Relaxed structures from a DFT study of a Si dangling bond (backed by two N and one O) near the interface of Si4O5N2 on Si(001)

They can include metastable forms and reference structures, such as a clean host or a free molecule. Learned potentials proposed many of the starting structures, and made any amorphous part.

A reaction's end (H9N23O54Si154), relaxed in r2SCAN:
240
Lattice="11.5491 0 0 0 11.5491 0 -0.5436 -0.5228 28.8671" pbc="T T T"
O 10.94 7.29 0.161
O 0.411 11.327 0.302
O 3.321 11.294 0.328
Si 10.317 11.4 0.499
Si 2.207 3.531 0.634
Si 9.312 3.823 0.561
O 5.165 5.993 0.593
Si 4.58 7.5 0.667
Si 4.96 11.21 0.65
Si 5.199 3.255 0.816
Si 9.495 7.426 1.006
Si 2.28 7.563 1.011
Si 1.861 11.327 1.122
Si 9.57 1.772 1.806
O 5.56 8.039 1.853
Si 5.476 5.203 2.039
Si 1.795 5.499 2.009
Si 9.554 9.562 1.956
Si 5.49 1.435 2.135
Si 1.845 1.81 2.223
Si 9.385 5.494 2.225
Si 5.533 9.628 2.308
Si 1.82 9.398 2.376
Si 7.588 1.709 3.259
Si 11.36 1.847 3.405
Si 11.408 5.54 3.423
Si 7.394 5.589 3.413
Si 7.62 9.635 3.392
Si 3.646 5.539 3.499
Si 11.339 9.441 3.51
Si 3.698 1.71 3.627
Si 3.681 9.543 3.748
Si 7.496 3.637 4.733
Si 7.495 7.594 4.704
Si 7.58 -0.077 4.814
Si 11.35 7.484 4.807
Si 11.359 11.437 4.777
Si 3.692 3.672 4.913
Si 11.377 3.689 4.857
Si 3.688 7.49 4.875
Si 3.632 11.435 5.047
Si 9.402 7.523 6.135
Si 9.472 -0.111 6.188
Si 1.74 3.675 6.237
Si 5.638 3.667 6.211
Si 9.411 3.693 6.161
Si 1.725 7.523 6.186
Si 5.632 7.546 6.18
Si 5.649 11.422 6.213
Si 1.659 11.43 6.251
Si 9.409 5.623 7.54
Si 1.695 9.47 7.531
Si 5.602 9.478 7.541
Si 9.433 9.474 7.505
Si 1.711 1.776 7.612
Si 5.612 1.763 7.587
Si 9.444 1.788 7.569
Si 1.731 5.622 7.579
Si 5.637 5.621 7.551
Si 3.666 1.756 8.918
Si 7.521 1.762 8.937
Si 3.685 5.635 8.914
Si 7.521 5.632 8.947
Si 11.341 5.632 8.928
Si 3.635 9.499 8.864
Si 7.52 9.494 8.898
Si 11.343 9.487 8.901
Si 11.351 1.781 8.959
Si 3.643 7.604 10.249
Si -0.193 -0.158 10.311
Si 3.642 -0.164 10.279
Si 7.502 -0.156 10.31
Si -0.193 3.698 10.297
Si 3.666 3.681 10.26
Si 7.502 3.684 10.272
Si -0.192 7.592 10.271
Si 7.509 7.592 10.27
Si 1.753 3.668 11.639
Si 5.578 3.694 11.628
Si 9.414 3.652 11.616
Si 9.436 7.628 11.618
Si 5.563 7.673 11.605
Si 1.746 -0.16 11.684
Si 5.546 -0.148 11.658
Si 9.428 -0.144 11.673
Si 1.731 7.575 11.652
Si 9.437 5.636 12.821
Si 5.508 5.708 12.842
Si 5.54 1.77 13.018
Si 1.731 5.605 12.959
Si 1.729 1.765 13.062
Si 9.412 1.766 13.053
Si 1.783 9.478 13.082
Si 5.594 9.538 13.107
Si 9.422 9.514 13.072
Si 7.482 5.788 14.04
Si -0.26 5.48 14.217
Si 3.669 5.688 14.311
Si -0.212 1.719 14.429
Si 7.452 1.738 14.39
Si 3.655 1.826 14.446
Si -0.179 9.457 14.396
Si 3.695 9.482 14.529
Si 7.531 9.643 14.515
Si 7.28 3.877 15.29
Si -0.173 7.4 15.512
Si 7.488 7.564 15.585
Si -0.193 -0.21 15.827
Si 3.734 -0.085 15.833
Si 11.216 3.649 15.772
Si 3.57 3.826 15.755
Si 3.706 7.497 15.87
Si 7.594 -0.003 16.068
Si 9.021 3.884 16.748
Si 5.582 4.462 16.816
Si 9.443 7.113 16.77
Si 1.641 6.921 16.9
Si 1.75 0.201 17.041
H 1.734 1.7 17.033
Si 1.603 4.424 16.978
Si 5.747 6.818 16.96
Si 5.567 -0.029 17.356
N 9.256 5.455 17.411
Si 9.656 -0.01 17.481
O 8.272 2.777 17.782
O 1.338 7.867 18.221
O 5.313 10.139 18.268
O 6.018 3.967 18.354
N 9.711 7.672 18.412
O 10.216 1.148 18.535
N 5.642 1.336 18.471
O 1.697 3.767 18.468
O 6.263 7.007 18.517
O 9.426 10.276 18.48
Si 6.873 2.606 18.622
Si 9.667 6.041 18.942
Si 1.828 -0.014 19.385
Si 9.342 8.973 19.432
O 11.101 5.49 19.454
O 3.375 8.698 19.582
Si 4.384 9.976 19.616
N 3.526 -0.07 19.733
Si 1.767 8.412 19.675
Si 4.472 1.394 19.821
Si 1.881 3.08 19.919
Si 7.117 7.104 19.894
Si 10.841 1.349 20.038
N 1.015 1.516 19.951
N 7.755 8.717 20.046
N 1.138 10.022 20.037
O 7.392 2.369 20.13
N 8.46 5.957 20.129
N 3.489 2.701 20.278
O 1.335 7.139 20.676
Si 0.433 5.734 20.798
O 10.336 9.049 20.768
O 7.408 -0.229 20.878
O 10.564 0.021 20.916
O 10.12 2.53 20.895
O 1.359 4.353 20.935
H 6.124 6.848 20.943
O 5.356 9.7 20.881
Si 6.96 9.785 21.119
Si -0.137 10.221 21.175
Si 6.953 1.286 21.285
N 5.27 1.424 21.389
H 4.87 4.524 21.737
Si 9.017 5.671 21.726
N 10.75 5.88 22.023
H 3.292 4.614 22.125
Si 3.938 2.288 22.151
O 8.618 4.188 22.235
H 2.506 1.924 22.348
Si 9.234 2.695 22.266
N 4.173 4.162 22.386
O 7.95 1.717 22.488
O 8.121 6.732 22.555
O 7.304 9.297 22.643
O 0.523 10.393 22.658
H 4.417 4.452 23.334
Si 7.251 7.832 23.333
O 5.67 7.401 23.373
O 10.176 2.445 23.551
Si 10.981 6.16 23.71
O 4.305 1.986 23.781
H 0.96 4.471 23.883
O 10.873 7.739 24.078
Si 1.056 10.921 24.126
O 2.57 -0.025 24.23
N 0.876 5.403 24.279
O 3.276 8.084 24.325
H 7.21 4.234 24.445
O 9.665 5.536 24.447
O 0.102 0.575 24.631
Si 4.744 7.497 24.7
Si 3.686 0.991 24.892
Si 10.507 1.667 24.929
N 7.859 7.737 24.932
N 0.934 9.509 25.103
N 7.14 4.936 25.168
O 4.633 5.982 25.34
Si 8.412 6.079 25.32
Si 10.965 8.766 25.341
O 9.83 9.91 25.424
O 4.895 0.1 25.495
Si 2.233 8.5 25.52
O 9.234 0.909 25.588
Si 1.367 5.519 25.941
N 5.412 8.575 25.851
O 10.999 2.805 25.959
N 7.307 10.524 26.045
O 3.078 1.887 26.122
O 1.822 7.055 26.142
Si 7.091 8.809 26.059
Si 5.764 5.113 26.171
Si 8.933 11.004 26.238
O 2.492 4.422 26.349
Si 5.955 -0.14 26.696
O 10.928 7.92 26.718
O 2.989 9.344 26.66
N 5.117 3.646 26.785
N 8.908 6.151 26.941
Si 3.418 3.236 26.985
N 0.039 5.249 27.012
Si 4.478 9.062 27.197
O 6.491 1.264 27.306
Si -0.382 3.611 27.344
O 6.32 6.019 27.407
Si 10.497 6.515 27.423
O 7.487 8.358 27.574
O 9.259 11.011 27.829
Si 6.091 2.723 27.927
N 5.143 10.475 27.931
Si 7.657 6.769 27.953
O 0.732 2.804 28.179
O 4.38 7.836 28.225
O 9.908 3.598 28.325
O 7.45 3.418 28.459
H 1.245 7.289 28.511
N 3.2 2.962 28.709

A reaction's end (H9N23O54Si154), relaxed in r2SCAN:
240
Lattice="11.5491 0 0 0 11.5491 0 -0.5436 -0.5228 28.8671" pbc="T T T"
O 10.919 7.299 0.163
O 3.307 11.329 0.328
O 0.399 11.354 0.297
Si 10.305 11.424 0.498
Si 2.193 3.56 0.648
Si 9.3 3.846 0.562
O 5.146 6.028 0.588
Si 4.949 11.261 0.634
Si 4.569 7.539 0.657
Si 5.191 3.285 0.823
Si 9.477 7.452 1.008
Si 2.27 7.59 1.013
Si 1.847 11.355 1.12
Si 9.562 1.793 1.807
O 5.554 8.073 1.841
Si 5.47 5.238 2.031
Si 1.791 5.527 2.017
Si 9.554 9.585 1.958
Si 5.486 1.464 2.137
Si 1.837 1.831 2.228
Si 9.382 5.516 2.224
Si 5.536 9.665 2.287
Si 1.817 9.425 2.376
Si 7.585 1.724 3.26
Si 11.352 1.862 3.407
Si 7.39 5.605 3.409
Si 11.404 5.559 3.424
Si 7.618 9.654 3.387
Si 3.648 5.562 3.499
Si 11.338 9.458 3.51
Si 3.695 1.728 3.628
Si 3.688 9.568 3.736
Si 7.496 3.652 4.729
Si 7.498 7.61 4.699
Si 7.582 -0.064 4.813
Si 11.354 7.5 4.807
Si 11.361 11.451 4.777
Si 3.698 3.69 4.91
Si 11.377 3.705 4.855
Si 3.697 7.514 4.868
Si 3.64 11.45 5.046
Si 9.406 7.533 6.13
Si 1.666 -0.112 6.245
Si 9.476 -0.104 6.186
Si 1.745 3.685 6.23
Si 5.643 3.674 6.21
Si 9.413 3.703 6.157
Si 1.734 7.535 6.18
Si 5.639 7.557 6.178
Si 5.657 11.428 6.215
Si 5.647 5.628 7.547
Si 9.417 5.631 7.535
Si 1.707 9.477 7.526
Si 5.616 9.483 7.544
Si 9.443 9.48 7.502
Si 1.724 1.782 7.602
Si 5.624 1.769 7.586
Si 9.453 1.795 7.563
Si 1.743 5.63 7.571
Si 3.677 1.755 8.912
Si 7.535 1.762 8.935
Si 11.366 1.781 8.945
Si 3.695 5.635 8.909
Si 7.532 5.632 8.943
Si 11.353 5.633 8.918
Si 3.646 9.499 8.862
Si 7.536 9.492 8.902
Si 11.356 9.488 8.894
Si 3.658 7.599 10.245
Si -0.174 -0.157 10.299
Si 3.656 -0.165 10.274
Si 7.523 -0.156 10.311
Si -0.173 3.695 10.282
Si 3.68 3.678 10.252
Si 7.52 3.683 10.269
Si -0.174 7.59 10.262
Si 7.53 7.585 10.272
Si 9.441 3.64 11.603
Si 1.767 3.659 11.63
Si 5.593 3.685 11.618
Si 1.745 7.564 11.646
Si 9.463 7.61 11.617
Si 5.58 7.664 11.599
Si 1.76 -0.166 11.677
Si 5.562 -0.155 11.651
Si 9.458 -0.149 11.669
Si 9.493 5.611 12.818
Si 5.534 5.696 12.832
Si 5.559 1.761 13.01
Si 9.441 1.761 13.049
Si 1.754 5.591 12.953
Si 1.74 1.756 13.056
Si 1.798 9.468 13.069
Si 5.611 9.529 13.098
Si 9.451 9.502 13.059
Si 7.526 5.764 14.003
Si -0.214 5.442 14.243
Si 3.692 5.676 14.298
Si -0.191 1.706 14.442
Si 7.477 1.727 14.374
Si 3.669 1.816 14.432
Si -0.156 9.422 14.393
Si 3.707 9.467 14.513
Si 7.556 9.636 14.491
Si 7.33 3.865 15.272
Si -0.132 7.367 15.524
Si 7.544 7.546 15.526
Si 3.611 3.813 15.741
Si -0.202 -0.243 15.815
Si 3.725 -0.098 15.812
Si -0.267 3.616 15.83
Si 3.729 7.482 15.855
Si 7.609 -0.014 16.051
Si 9.064 3.866 16.74
Si 5.625 4.456 16.786
Si 9.474 7.092 16.767
Si 5.797 6.815 16.878
Si 1.683 6.885 16.92
Si 1.734 0.175 17.021
H 1.717 1.675 17.033
Si 1.7 4.376 17.06
Si 5.567 -0.037 17.31
N 9.282 5.435 17.404
Si 9.655 -0.052 17.486
O 8.301 2.761 17.767
O 1.371 7.85 18.224
O 5.35 10.12 18.218
O 6.048 3.964 18.33
N 5.636 1.354 18.421
O 6.398 7.081 18.376
N 9.754 7.644 18.408
O 10.229 1.107 18.534
O 1.975 3.714 18.547
O 9.409 10.237 18.482
Si 6.898 2.603 18.597
Si 9.694 6.015 18.94
Si 1.829 -0.048 19.357
O 11.13 5.456 19.45
Si 9.343 8.926 19.435
N 3.544 -0.095 19.615
O 3.408 8.666 19.579
Si 4.415 9.952 19.561
Si 1.791 8.381 19.685
Si 4.529 1.33 19.788
Si 7.101 7.005 19.839
N 1.031 1.492 19.948
Si 10.853 1.325 20.035
Si 1.911 3.041 20.026
O 7.409 2.299 20.094
N 8.484 5.919 20.118
N 7.77 8.617 20.055
N 1.169 9.994 20.051
H 4.886 6.835 20.525
N 3.471 2.529 20.571
O 1.352 7.105 20.679
O 7.546 -0.323 20.809
Si 0.432 5.707 20.813
N 5.805 6.513 20.785
O 10.35 9.03 20.764
O 5.387 9.722 20.83
O 10.593 0.001 20.919
O 10.136 2.511 20.886
O 1.313 4.3 20.969
Si 6.994 9.723 21.082
Si 7.045 1.171 21.224
Si -0.121 10.195 21.18
N 5.363 1.166 21.336
Si 9.001 5.652 21.726
H 5.82 6.208 21.738
N 10.737 5.878 22.027
H 2.895 0.527 22.088
Si 3.877 1.614 22.073
O 8.612 4.163 22.228
Si 9.242 2.678 22.255
H 3.69 4.932 22.346
O 7.992 1.649 22.445
O 8.07 6.698 22.554
O 7.298 9.287 22.63
O 0.532 10.368 22.669
H 3.842 4.996 23.071
Si 7.237 7.835 23.341
O 5.65 7.435 23.422
O 3.955 2.042 23.647
O 10.169 2.456 23.552
H 1.277 4.771 23.72
Si 10.951 6.172 23.716
O 10.787 7.759 24.064
Si 1.005 10.894 24.157
N 0.852 5.476 24.309
O 2.514 -0.067 24.369
H 7.085 4.365 24.366
O 3.23 8.105 24.354
O 9.639 5.545 24.461
O 0.054 0.564 24.615
Si 4.704 7.529 24.728
Si 3.582 1.04 24.915
Si 10.487 1.681 24.93
N 7.846 7.763 24.939
N 0.874 9.492 25.127
N 7.1 4.971 25.175
Si 8.383 6.096 25.329
Si 10.9 8.764 25.339
O 4.914 0.271 25.426
O 4.589 6.042 25.405
O 9.789 9.93 25.43
O 9.209 0.938 25.594
Si 2.192 8.515 25.555
N 5.381 8.636 25.848
O 11.007 2.797 25.965
Si 1.346 5.558 25.963
N 7.275 10.565 26.032
O 3.031 1.956 26.131
Si 7.065 8.845 26.054
Si 5.73 5.155 26.184
O 1.81 7.085 26.223
Si 8.902 11.033 26.24
O 2.474 4.474 26.385
Si 5.933 -0.071 26.66
O 10.877 7.92 26.715
O 2.954 9.395 26.666
N 5.095 3.68 26.796
Si 3.399 3.293 27.01
N 0.003 5.263 27.006
N 8.869 6.159 26.953
Si 4.448 9.12 27.191
O 6.494 1.31 27.299
Si -0.396 3.621 27.34
O 6.294 6.047 27.43
Si 10.46 6.518 27.427
O 7.463 8.392 27.569
O 9.232 11.029 27.832
Si 6.077 2.76 27.93
N 5.1 10.556 27.892
Si 7.63 6.803 27.96
O 0.72 2.835 28.193
O 4.369 7.903 28.232
O 9.884 3.594 28.308
O 7.427 3.459 28.48
H 1.212 7.313 28.524
N 3.187 2.991 28.725

A reaction's end (H9N23O54Si154), relaxed in r2SCAN:
240
Lattice="11.5491 0 0 0 11.5491 0 -0.5436 -0.5228 28.8671" pbc="T T T"
O 10.911 7.296 0.162
O 3.305 11.326 0.32
O 0.397 11.353 0.296
Si 10.302 11.419 0.497
Si 9.298 3.845 0.567
O 5.152 6.026 0.588
Si 4.574 7.537 0.648
Si 4.948 11.255 0.621
Si 2.197 3.56 0.652
Si 5.197 3.285 0.822
Si 9.467 7.45 1.003
Si 2.274 7.589 1.01
Si 1.847 11.353 1.117
Si 9.562 1.791 1.808
O 5.557 8.074 1.833
Si 5.472 5.238 2.033
Si 1.793 5.527 2.018
Si 9.553 9.582 1.959
Si 5.487 1.459 2.131
Si 1.839 1.828 2.229
Si 9.378 5.518 2.226
Si 5.536 9.665 2.282
Si 1.819 9.424 2.374
Si 7.585 1.721 3.26
Si 11.354 1.86 3.408
Si 7.39 5.605 3.415
Si 11.403 5.559 3.425
Si 7.617 9.654 3.388
Si 3.65 5.561 3.502
Si 11.34 9.456 3.51
Si 3.698 1.725 3.627
Si 3.69 9.567 3.734
Si 7.497 3.65 4.732
Si 7.498 7.61 4.702
Si 7.583 -0.065 4.816
Si 11.355 7.499 4.81
Si 11.363 11.448 4.78
Si 3.7 3.687 4.912
Si 11.378 3.703 4.857
Si 3.699 7.514 4.87
Si 3.642 11.448 5.048
Si 9.407 7.533 6.135
Si 9.478 -0.106 6.191
Si 1.746 3.683 6.234
Si 5.644 3.672 6.214
Si 9.415 3.7 6.161
Si 1.736 7.534 6.183
Si 5.64 7.556 6.182
Si 5.658 11.427 6.219
Si 1.668 -0.113 6.25
Si 9.419 5.63 7.539
Si 1.71 9.475 7.532
Si 5.618 9.482 7.549
Si 9.445 9.479 7.508
Si 1.725 1.781 7.61
Si 5.627 1.767 7.592
Si 9.455 1.793 7.57
Si 1.746 5.629 7.575
Si 5.649 5.627 7.55
Si 3.681 1.754 8.92
Si 7.537 1.76 8.944
Si 3.699 5.634 8.914
Si 7.534 5.631 8.948
Si 11.355 5.633 8.924
Si 3.65 9.497 8.868
Si 7.538 9.491 8.908
Si 11.359 9.486 8.901
Si 11.367 1.781 8.957
Si -0.171 -0.16 10.31
Si 3.661 -0.167 10.283
Si 7.525 -0.16 10.321
Si -0.172 3.697 10.293
Si 3.687 3.679 10.259
Si 7.523 3.683 10.277
Si -0.171 7.588 10.271
Si 3.662 7.598 10.252
Si 7.532 7.584 10.279
Si 9.44 3.647 11.617
Si 1.774 3.661 11.635
Si 5.598 3.686 11.63
Si 9.464 7.61 11.626
Si 5.583 7.661 11.61
Si 1.767 -0.17 11.688
Si 5.565 -0.16 11.664
Si 9.46 -0.155 11.681
Si 1.75 7.562 11.654
Si 9.485 5.619 12.839
Si 5.536 5.696 12.85
Si 5.563 1.759 13.02
Si 1.758 5.59 12.962
Si 1.75 1.758 13.059
Si 9.447 1.761 13.053
Si 1.805 9.463 13.082
Si 5.615 9.524 13.113
Si 9.454 9.495 13.075
Si 7.52 5.776 14.037
Si -0.211 5.447 14.248
Si 3.693 5.674 14.315
Si -0.18 1.713 14.438
Si 7.484 1.724 14.38
Si 3.674 1.816 14.444
Si -0.149 9.416 14.405
Si 3.714 9.455 14.533
Si 7.56 9.626 14.513
Si 7.339 3.859 15.282
Si -0.104 7.363 15.543
Si 7.54 7.549 15.585
Si -0.18 -0.233 15.807
Si 3.733 -0.102 15.82
Si -0.254 3.62 15.827
Si 3.611 3.811 15.76
Si 3.736 7.47 15.885
Si 7.624 -0.015 16.059
Si 9.078 3.858 16.743
Si 5.632 4.449 16.788
Si 9.496 7.084 16.77
Si 5.791 6.801 16.94
Si 1.746 0.166 17.034
H 1.73 1.663 17.044
Si 1.7 6.865 16.962
Si 1.699 4.373 17.08
Si 5.579 -0.041 17.312
N 9.29 5.428 17.411
Si 9.688 -0.036 17.476
O 8.311 2.756 17.776
O 1.364 7.85 18.244
O 5.359 10.115 18.219
O 6.054 3.954 18.343
N 5.651 1.347 18.432
N 9.77 7.634 18.414
O 10.242 1.118 18.54
O 1.884 3.626 18.532
O 6.312 6.987 18.497
O 9.492 10.235 18.461
Si 6.911 2.594 18.603
Si 9.702 6.006 18.944
Si 1.836 -0.059 19.374
Si 9.398 8.939 19.421
H 4.543 5.014 19.486
O 11.133 5.445 19.46
N 3.556 -0.096 19.624
N 3.813 5.715 19.561
O 3.407 8.685 19.589
Si 4.426 9.953 19.564
H 4.279 6.6 19.706
Si 1.797 8.374 19.701
Si 4.535 1.328 19.791
Si 7.161 7.077 19.879
Si 10.855 1.31 20.05
N 1.033 1.462 19.987
Si 1.894 3.019 20.031
N 7.808 8.68 20.013
O 7.406 2.324 20.111
N 8.488 5.926 20.125
N 1.178 9.99 20.068
H 3.329 5.514 20.427
N 3.472 2.533 20.566
O 1.335 7.114 20.707
O 7.554 -0.293 20.81
Si 0.434 5.703 20.822
O 10.374 9.014 20.769
O 5.415 9.707 20.82
O 10.576 -0.019 20.921
O 10.139 2.498 20.9
H 6.162 6.859 20.927
O 1.319 4.294 20.975
Si 7.02 9.751 21.073
Si 7.044 1.193 21.239
Si -0.112 10.192 21.192
N 5.363 1.174 21.345
Si 9.008 5.646 21.733
N 10.741 5.865 22.034
H 2.894 0.532 22.089
Si 3.873 1.621 22.074
O 8.614 4.158 22.226
Si 9.247 2.675 22.268
O 7.989 1.657 22.465
O 8.093 6.697 22.559
O 7.322 9.276 22.606
O 0.532 10.38 22.679
Si 7.228 7.822 23.32
O 5.638 7.436 23.364
O 3.944 2.058 23.646
O 10.174 2.457 23.563
Si 10.956 6.165 23.721
H 1.196 4.676 23.765
O 10.804 7.75 24.072
Si 1.006 10.901 24.167
H 7.074 4.383 24.336
N 0.859 5.462 24.306
O 3.226 8.101 24.332
O 2.516 -0.06 24.368
O 9.641 5.54 24.459
O 0.058 0.569 24.633
Si 4.705 7.521 24.686
Si 3.581 1.049 24.915
Si 10.486 1.681 24.944
N 7.833 7.755 24.922
N 0.877 9.495 25.129
N 7.106 4.958 25.167
Si 8.38 6.091 25.32
Si 10.905 8.763 25.343
O 4.916 0.281 25.417
O 4.597 6.035 25.369
O 9.787 9.924 25.426
Si 2.195 8.511 25.54
O 9.207 0.933 25.6
N 5.376 8.628 25.82
O 10.999 2.801 25.976
Si 1.346 5.555 25.963
Si 7.058 8.839 26.036
N 7.271 10.561 26.021
O 3.028 1.958 26.133
Si 5.729 5.152 26.164
O 1.804 7.084 26.206
Si 8.899 11.025 26.239
O 2.475 4.477 26.392
Si 5.931 -0.072 26.651
O 10.877 7.923 26.721
O 2.957 9.386 26.653
N 5.095 3.679 26.791
N 8.867 6.162 26.944
Si 3.401 3.294 27.013
N 0.004 5.265 27.01
Si 4.452 9.109 27.172
O 6.491 1.306 27.298
Si -0.395 3.625 27.351
O 6.29 6.043 27.413
Si 10.457 6.519 27.425
O 7.452 8.389 27.553
O 9.227 11.017 27.831
Si 6.079 2.76 27.925
Si 7.623 6.802 27.948
N 5.099 10.547 27.878
O 0.724 2.836 28.197
O 4.374 7.893 28.217
O 9.891 3.604 28.324
O 7.433 3.455 28.473
H 1.21 7.31 28.522
N 3.191 2.991 28.728

A reaction's end (H9N23O54Si154), relaxed in r2SCAN:
240
Lattice="11.5491 0 0 0 11.5491 0 -0.5436 -0.5228 28.8671" pbc="T T T"
O 10.952 7.3 0.127
O 0.424 11.337 0.269
O 3.333 11.304 0.294
Si 9.324 3.833 0.528
Si 10.33 11.41 0.466
Si 2.219 3.542 0.601
O 5.178 6.003 0.56
Si 4.593 7.51 0.634
Si 4.972 11.221 0.617
Si 5.211 3.265 0.782
Si 9.507 7.436 0.972
Si 2.292 7.574 0.978
Si 1.874 11.338 1.088
Si 9.583 1.782 1.773
O 5.572 8.049 1.82
Si 9.567 9.572 1.923
Si 5.489 5.213 2.006
Si 1.807 5.51 1.976
Si 5.503 1.445 2.102
Si 1.858 1.82 2.189
Si 9.397 5.504 2.191
Si 1.833 9.409 2.343
Si 5.545 9.639 2.275
Si 7.6 1.72 3.225
Si 11.372 1.857 3.372
Si 7.406 5.599 3.38
Si 11.42 5.55 3.39
Si 7.633 9.645 3.359
Si 3.659 5.55 3.466
Si 11.351 9.451 3.477
Si 3.711 1.72 3.594
Si 3.694 9.553 3.715
Si 7.508 3.647 4.7
Si 7.508 7.604 4.67
Si 11.372 11.447 4.744
Si 7.592 -0.066 4.781
Si 11.389 3.699 4.824
Si 3.701 7.5 4.842
Si 11.363 7.494 4.774
Si 3.705 3.682 4.88
Si 3.645 11.445 5.014
Si 9.424 3.703 6.128
Si 9.415 7.533 6.101
Si 5.645 7.556 6.147
Si 1.671 -0.109 6.218
Si 9.485 -0.101 6.155
Si 1.752 3.686 6.203
Si 5.65 3.677 6.178
Si 1.737 7.534 6.153
Si 5.662 11.432 6.18
Si 9.457 1.798 7.535
Si 1.744 5.632 7.546
Si 5.65 5.631 7.518
Si 9.422 5.633 7.507
Si 1.708 9.48 7.497
Si 5.615 9.488 7.508
Si 9.446 9.484 7.471
Si 1.724 1.786 7.579
Si 5.625 1.773 7.554
Si 3.648 9.51 8.831
Si 3.679 1.766 8.885
Si 7.534 1.772 8.903
Si 11.364 1.792 8.926
Si 3.698 5.645 8.881
Si 7.534 5.642 8.914
Si 11.354 5.642 8.895
Si 7.533 9.504 8.865
Si 11.356 9.498 8.868
Si 3.655 -0.154 10.246
Si 3.679 3.692 10.226
Si 7.515 3.694 10.239
Si -0.179 7.602 10.238
Si 3.656 7.614 10.215
Si 7.522 7.603 10.237
Si -0.181 -0.147 10.278
Si 7.514 -0.145 10.276
Si -0.18 3.709 10.264
Si 5.558 -0.138 11.625
Si 9.441 -0.134 11.64
Si 1.766 3.679 11.605
Si 5.591 3.704 11.594
Si 9.427 3.662 11.583
Si 1.744 7.586 11.619
Si 9.449 7.639 11.585
Si 5.576 7.683 11.572
Si 1.759 -0.15 11.651
Si 9.45 5.647 12.788
Si 5.52 5.718 12.809
Si 1.744 5.615 12.926
Si 1.742 1.775 13.028
Si 5.553 1.78 12.984
Si 9.425 1.777 13.02
Si 1.796 9.489 13.048
Si 9.435 9.524 13.038
Si 5.607 9.548 13.074
Si 7.495 5.798 14.006
Si -0.247 5.491 14.183
Si 3.682 5.698 14.277
Si -0.199 1.729 14.396
Si 7.464 1.748 14.357
Si 3.668 1.836 14.412
Si -0.167 9.467 14.362
Si 3.708 9.492 14.495
Si 7.543 9.653 14.481
Si 7.293 3.887 15.257
Si -0.16 7.411 15.479
Si 7.5 7.574 15.552
Si 11.229 3.66 15.738
Si 3.583 3.836 15.722
Si -0.18 -0.2 15.794
Si 3.747 -0.075 15.799
Si 3.719 7.507 15.836
Si 7.607 0.007 16.035
Si 9.033 3.894 16.715
Si 9.456 7.123 16.736
Si 5.594 4.472 16.782
Si 1.615 4.434 16.945
Si 5.76 6.828 16.926
Si 1.653 6.931 16.866
Si 1.762 0.211 17.008
H 1.747 1.71 16.999
Si 5.579 -0.019 17.322
Si 9.668 0 17.448
N 9.268 5.465 17.377
O 8.285 2.787 17.749
O 1.351 7.877 18.187
O 5.325 10.148 18.235
O 6.031 3.977 18.321
N 5.655 1.346 18.438
O 1.709 3.777 18.435
N 9.724 7.682 18.379
O 9.439 10.286 18.447
O 10.228 1.158 18.501
O 6.275 7.017 18.484
Si 6.885 2.616 18.588
Si 9.679 6.051 18.909
Si 1.841 -0.005 19.352
O 11.113 5.5 19.421
Si 9.354 8.983 19.399
O 3.388 8.708 19.549
Si 1.78 8.421 19.642
Si 4.396 9.986 19.583
N 3.538 -0.06 19.699
Si 4.485 1.404 19.788
N 1.028 1.525 19.918
Si 1.893 3.09 19.885
Si 7.13 7.114 19.86
Si 10.853 1.359 20.006
N 7.767 8.727 20.013
N 1.15 10.031 20.003
O 7.404 2.379 20.097
N 8.473 5.968 20.096
N 3.502 2.711 20.243
O 1.347 7.149 20.643
O 10.348 9.059 20.735
O 7.421 -0.219 20.844
Si 0.446 5.743 20.765
O 5.369 9.71 20.847
O 10.576 0.031 20.883
O 10.132 2.54 20.863
O 1.371 4.363 20.901
H 6.137 6.858 20.91
Si 6.973 9.795 21.085
Si -0.124 10.231 21.142
Si 6.965 1.295 21.252
N 5.282 1.433 21.356
H 4.888 4.532 21.701
Si 9.029 5.681 21.692
N 10.762 5.89 21.99
Si 3.951 2.298 22.118
H 3.31 4.625 22.089
Si 9.246 2.705 22.233
O 8.63 4.199 22.202
H 2.519 1.935 22.313
N 4.19 4.172 22.35
O 7.962 1.727 22.455
O 8.133 6.742 22.521
O 7.316 9.308 22.61
O 0.536 10.402 22.625
H 4.434 4.462 23.298
O 5.682 7.411 23.34
Si 7.263 7.842 23.3
O 10.187 2.457 23.519
O 4.317 1.997 23.748
Si 10.994 6.17 23.677
H 0.97 4.48 23.851
O 10.885 7.75 24.044
Si 1.068 10.931 24.092
O 2.582 -0.014 24.197
N 0.888 5.414 24.245
O 3.288 8.094 24.291
H 7.221 4.247 24.41
O 9.677 5.546 24.414
O 0.113 0.585 24.596
Si 4.757 7.507 24.666
Si 3.698 1.002 24.858
Si 10.519 1.678 24.895
N 7.872 7.748 24.898
N 7.152 4.947 25.134
N 0.946 9.52 25.07
O 4.644 5.993 25.307
Si 8.424 6.089 25.287
Si 10.977 8.777 25.308
O 9.843 9.92 25.391
O 4.908 0.11 25.461
Si 2.245 8.511 25.486
O 9.247 0.919 25.555
N 5.424 8.585 25.817
O 11.013 2.814 25.926
Si 1.379 5.529 25.907
Si 7.104 8.819 26.026
N 7.32 10.535 26.011
O 3.09 1.897 26.089
Si 5.776 5.123 26.137
O 1.834 7.065 26.108
Si 8.945 11.014 26.205
O 2.504 4.432 26.316
O 3.001 9.354 26.627
Si 5.968 -0.129 26.662
O 10.94 7.93 26.685
N 5.129 3.656 26.752
N 8.92 6.162 26.908
Si 3.43 3.246 26.952
N 0.051 5.259 26.979
Si 4.49 9.072 27.163
O 6.504 1.274 27.272
Si -0.37 3.622 27.311
O 6.332 6.03 27.374
Si 10.509 6.525 27.389
O 7.499 8.368 27.54
O 9.272 11.021 27.796
Si 6.103 2.733 27.893
Si 7.669 6.779 27.92
N 5.156 10.486 27.898
O 0.743 2.814 28.147
O 4.393 7.847 28.192
O 9.919 3.608 28.29
O 7.461 3.429 28.427
H 1.257 7.3 28.479
N 3.212 2.973 28.675
